Relaxed surfaces of HfSnNi2 (Fm-3m)

Miller indices refer to the conventional cell with roughly a = 6.2 Å. A slab's termination, or an adsorbate's site, needn't be the most stable one. Unless it was free, the lattice is the bulk crystal's, which may come from another functional.

A (110) slab with H added as an adsorbate (HHf8Ni16Sn8), relaxed in r2SCAN with the first 16 atoms held:
33
Lattice="4.4032 6.227 0 -4.4032 6.227 0 0 0 21.6048" pbc="T T F"
Sn 0 3.114 6.091
Sn 0 9.341 6.091
Hf 0 0 6.217
Hf 0 6.227 6.217
Ni -2.202 4.733 6.439
Ni 2.202 4.733 6.439
Ni -2.202 7.721 6.439
Ni 2.202 7.721 6.439
Ni 0 1.511 8.32
Ni 0 4.716 8.32
Ni 0 7.738 8.32
Ni 0 10.943 8.32
Hf -2.202 3.114 8.445
Hf 2.202 3.114 8.445
Sn -2.202 6.227 8.551
Sn 2.202 6.227 8.551
Sn -0.001 3.113 10.523
Sn 0 9.34 10.554
Hf 0 6.232 10.669
Hf 0 12.451 10.669
Ni -2.189 4.62 10.811
Ni 2.188 4.618 10.813
Ni -2.216 7.836 10.814
Ni 2.213 7.834 10.811
Ni 0.001 1.654 12.676
Ni -0.002 4.575 12.675
Ni -0.002 7.863 12.687
Ni -0.001 10.818 12.686
Hf -2.183 9.341 12.899
Hf 2.182 9.34 12.898
Sn -2.202 6.227 13.004
Sn 2.202 6.228 13.003
H -0.001 3.113 13.646

A (110) slab with CH3 added as an adsorbate (CH3Hf8Ni16Sn8), relaxed in r2SCAN with the first 16 atoms held:
36
Lattice="4.4032 6.227 0 -4.4032 6.227 0 0 0 21.6048" pbc="T T F"
Sn 0 3.114 6.091
Sn 0 9.341 6.091
Hf 0 0 6.217
Hf 0 6.227 6.217
Ni -2.202 4.733 6.439
Ni 2.202 4.733 6.439
Ni -2.202 7.721 6.439
Ni 2.202 7.721 6.439
Ni 0 1.511 8.32
Ni 0 4.716 8.32
Ni 0 7.738 8.32
Ni 0 10.943 8.32
Hf -2.202 3.114 8.445
Hf 2.202 3.114 8.445
Sn -2.202 6.227 8.551
Sn 2.202 6.227 8.551
Sn 0 3.117 10.559
Hf 0 6.284 10.62
Sn 0 9.351 10.567
Hf 0 12.441 10.661
Ni -2.194 4.612 10.795
Ni 2.194 4.612 10.795
Ni -2.244 7.863 10.846
Ni 2.244 7.863 10.846
Ni 0 4.81 12.546
Ni 0 1.61 12.733
Ni 0 7.903 12.696
Ni 0 10.797 12.703
Hf -2.149 3.115 12.934
Hf 2.149 3.115 12.934
Sn -2.213 6.214 12.987
Sn 2.213 6.214 12.987
C 0 2.643 14.504
H -0.837 3.306 14.847
H 0.837 3.306 14.847
H 0 1.819 15.223

A (110) slab with CH3 added as an adsorbate (CH3Hf8Ni16Sn8), relaxed in r2SCAN with the first 16 atoms held:
36
Lattice="4.4032 6.227 0 -4.4032 6.227 0 0 0 21.6048" pbc="T T F"
Sn 0 3.114 6.091
Sn 0 9.341 6.091
Hf 0 0 6.217
Hf 0 6.227 6.217
Ni -2.202 4.733 6.439
Ni 2.202 4.733 6.439
Ni -2.202 7.721 6.439
Ni 2.202 7.721 6.439
Ni 0 1.511 8.32
Ni 0 4.716 8.32
Ni 0 7.738 8.32
Ni 0 10.943 8.32
Hf -2.202 3.114 8.445
Hf 2.202 3.114 8.445
Sn -2.202 6.227 8.551
Sn 2.202 6.227 8.551
Sn -0.008 3.114 10.546
Sn 0.008 9.34 10.557
Hf -0.002 0.002 10.664
Hf -0.002 6.223 10.664
Ni -2.188 4.637 10.802
Ni 2.194 4.599 10.818
Ni 2.214 7.815 10.801
Ni -2.208 7.854 10.816
Ni -0.013 1.618 12.685
Ni -0.012 4.604 12.692
Ni -0.025 7.842 12.693
Ni -0.025 10.836 12.693
Hf -2.164 9.34 12.893
Hf 2.157 9.34 12.89
Sn -2.223 6.233 12.984
Sn 2.179 6.221 12.985
C -0.358 3.122 14.388
H 0.203 2.239 14.75
H 0.201 4 14.766
H -1.26 3.116 15.039

A (110) slab with CH3 added as an adsorbate (CH3Hf8Ni16Sn8), relaxed in r2SCAN with the first 16 atoms held:
36
Lattice="4.4032 6.227 0 -4.4032 6.227 0 0 0 21.6048" pbc="T T F"
Sn 0 3.114 6.091
Sn 0 9.341 6.091
Hf 0 0 6.217
Hf 0 6.227 6.217
Ni -2.202 4.733 6.439
Ni 2.202 4.733 6.439
Ni -2.202 7.721 6.439
Ni 2.202 7.721 6.439
Ni 0 1.511 8.32
Ni 0 4.716 8.32
Ni 0 7.738 8.32
Ni 0 10.943 8.32
Hf -2.202 3.114 8.445
Hf 2.202 3.114 8.445
Sn -2.202 6.227 8.551
Sn 2.202 6.227 8.551
Hf 0 0 10.646
Sn 0.042 3.113 10.582
Hf 0 6.227 10.646
Sn -0.042 9.34 10.582
Ni -2.202 4.585 10.744
Ni 2.202 7.867 10.746
Ni 2.202 4.678 10.76
Ni -2.202 7.777 10.76
Ni 0.016 1.581 12.658
Ni 0.016 4.647 12.657
Ni -0.016 7.808 12.658
Ni -0.016 10.874 12.657
Hf -2.202 3.113 12.855
Sn -2.202 6.188 12.957
Sn 2.202 6.267 12.96
Hf 2.202 3.115 13.175
C 2.202 3.142 15.372
H 1.319 3.674 15.749
H -1.319 9.901 15.749
H -2.202 8.372 15.823
